Relaxed crystal structures

Bi3FeO7 (P21), relaxed in r2SCAN+U:
{"group": "P2_1", "cell": {"a": 6.353, "b": 7.566, "c": 6.683, "beta": 107.32}, "sites": [["Bi", "2a", 0.0103, 0, 0.4937], ["Bi", "2a", 0.4432, 0.7396, 0.4327], ["Bi", "2a", 0.4515, 0.4828, 0.9815], ["Fe", "2a", 0.0138, 0.251, 0.0164], ["O", "2a", 0.0528, 0.2887, 0.308], ["O", "2a", 0.0827, 0.6959, 0.3109], ["O", "2a", 0.109, 0.5005, 0.9503], ["O", "2a", 0.3123, 0.8199, 0.0909], ["O", "2a", 0.3424, 0.2084, 0.0365], ["O", "2a", 0.3481, 0.4963, 0.6493], ["O", "2a", 0.4249, 0.01, 0.6942]]}

Fe2(PO4)Cl (C2/c), relaxed in r2SCAN+U:
{"group": "C2/c", "cell": {"a": 13.681, "b": 9.248, "c": 9.347, "beta": 132.18}, "sites": [["Fe", "4a", 0, 0, 0], ["Fe", "4e", 0, 0.2845, 0.25], ["Fe", "8f", 0.1884, 0.2569, 0.1777], ["P", "8f", 0.2299, 0.0119, 0.4798], ["O", "8f", 0.1287, 0.1016, 0.289], ["O", "8f", 0.1487, 0.064, 0.0181], ["O", "8f", 0.1705, 0.3846, 0.351], ["O", "8f", 0.1976, 0.4049, 0.0413], ["Cl", "8f", 0.0695, 0.2723, 0.5742]]}

Bi2FeO6 (P321), relaxed in r2SCAN+U:
{"group": "P321", "cell": {"a": 9.051, "c": 4.916}, "sites": [["Bi", "3e", 0.3702, 0, 0], ["Bi", "3f", 0.7042, 0, 0.5], ["Fe", "1a", 0, 0, 0], ["Fe", "2d", "1/3", "2/3", 0.4981], ["O", "6g", 0.0905, 0.2102, 0.2288], ["O", "6g", 0.1237, 0.5904, 0.2757], ["O", "6g", 0.2256, 0.4521, 0.724]]}

Bi2FeO6 (P312), relaxed in r2SCAN+U:
{"group": "P312", "cell": {"a": 5.34, "c": 4.777}, "sites": [["Bi", "1a", 0, 0, 0], ["Fe", "1d", "1/3", "2/3", 0.5], ["Bi", "1f", "2/3", "1/3", 0.5], ["O", "6l", 0.3447, 0.9858, 0.268]]}

Bi2FeO6 (P321), relaxed in r2SCAN+U:
{"group": "P321", "cell": {"a": 9.067, "c": 9.816}, "sites": [["Bi", "3e", 0.3724, 0, 0], ["Bi", "3f", 0.3667, 0, 0.5], ["Bi", "6g", 0.7034, -0.0024, 0.2511], ["Fe", "1a", 0, 0, 0], ["Fe", "1b", 0, 0, 0.5], ["Fe", "2d", "1/3", "2/3", 0.2559], ["Fe", "2d", "1/3", "2/3", 0.7432], ["O", "6g", 0.0908, 0.2075, 0.1174], ["O", "6g", 0.0902, 0.213, 0.6114], ["O", "6g", 0.1285, 0.5992, 0.1476], ["O", "6g", 0.1171, 0.5808, 0.6286], ["O", "6g", 0.2168, 0.4472, 0.3715], ["O", "6g", 0.233, 0.4543, 0.8537]]}
